Relaxed surfaces of LiTbS2 (R-3m)

Miller indices refer to the conventional cell with roughly a = 3.9 Å, c = 18.4 Å. A slab's termination, or an adsorbate's site, needn't be the most stable one. Unless it was free, the lattice is the bulk crystal's, which may come from another functional.

A (10-14) slab (4 Li, 8 S and 4 Tb atoms), relaxed in r2SCAN+rVV10:
16
Lattice="3.9081 0 0 0 7.6126 0 0 0 23.5759" pbc="T T F"
S 0 7.533 7.643
S 0 3.683 7.671
Tb 1.954 1.746 7.803
Li 1.954 5.789 7.864
Li 0 7.597 10.284
S 1.954 1.893 10.436
Tb 0 3.828 10.384
S 1.954 5.737 10.438
S 0 0.113 13.14
S 0 3.882 13.138
Tb 1.954 5.791 13.192
Li 1.954 2.022 13.292
Li 0 3.83 15.712
Tb 0 0.26 15.773
S 1.954 2.086 15.933
S 1.954 5.936 15.905

A (10-14) slab with CO added as an adsorbate (1 C, 8 Li, 1 O, 16 S and 8 Tb atoms), relaxed in r2SCAN+rVV10 with the first 16 atoms held:
34
Lattice="-7.8163 0 0 -3.9081 -7.6126 0 0 0 23.5759" pbc="T T F"
S -7.816 -3.929 6.421
S -3.908 -3.929 6.421
S -7.816 -0.08 6.393
S -3.908 -0.08 6.393
Tb -9.77 -5.866 6.553
Tb -5.862 -5.866 6.553
Li -5.862 -1.823 6.614
Li -1.954 -1.823 6.614
Li -7.816 -0.015 9.034
Li -3.908 -0.015 9.034
Tb -7.816 -3.785 9.134
Tb -3.908 -3.785 9.134
S -9.77 -5.72 9.186
S -5.862 -5.72 9.186
S -5.862 -1.875 9.188
S -1.954 -1.875 9.188
S -7.816 -7.493 11.89
S -3.909 -7.505 11.875
S -7.817 -3.73 11.891
S -3.909 -3.726 11.889
Tb -5.87 -1.811 11.94
Tb -1.947 -1.812 11.94
Li -9.786 -5.59 12.03
Li -5.846 -5.591 12.029
Li -7.816 -3.792 14.443
Tb -7.817 -7.346 14.516
Li -3.907 -3.759 14.456
Tb -3.909 -7.325 14.555
S -9.765 -5.514 14.698
S -5.869 -5.514 14.698
S -5.852 -1.68 14.658
S -1.967 -1.68 14.658
C -7.804 -0.587 17.047
O -7.794 -1.117 18.04

A (10-14) slab with CO added as an adsorbate (1 C, 8 Li, 1 O, 16 S and 8 Tb atoms), relaxed in r2SCAN+rVV10 with the first 16 atoms held:
34
Lattice="-7.8163 0 0 -3.9081 -7.6126 0 0 0 23.5759" pbc="T T F"
S -7.816 -3.929 6.421
S -3.908 -3.929 6.421
S -7.816 -0.08 6.393
S -3.908 -0.08 6.393
Tb -9.77 -5.866 6.553
Tb -5.862 -5.866 6.553
Li -5.862 -1.823 6.614
Li -1.954 -1.823 6.614
Li -7.816 -0.015 9.034
Li -3.908 -0.015 9.034
Tb -7.816 -3.785 9.134
Tb -3.908 -3.785 9.134
S -9.77 -5.72 9.186
S -5.862 -5.72 9.186
S -5.862 -1.875 9.188
S -1.954 -1.875 9.188
S -7.815 -7.498 11.878
S -3.907 -7.502 11.884
S -7.816 -3.731 11.892
S -3.907 -3.732 11.888
Tb -5.862 -1.824 11.941
Tb -1.952 -1.823 11.941
Li -9.768 -5.585 12.034
Li -5.863 -5.584 12.034
Tb -3.907 -7.351 14.514
Tb -7.815 -7.331 14.506
Li -7.819 -3.761 14.537
Li -3.908 -3.78 14.452
S -9.78 -5.523 14.684
S -5.849 -5.523 14.683
S -5.846 -1.66 14.654
S -1.966 -1.66 14.654
C -7.804 -3.551 16.733
O -7.793 -3.465 17.857
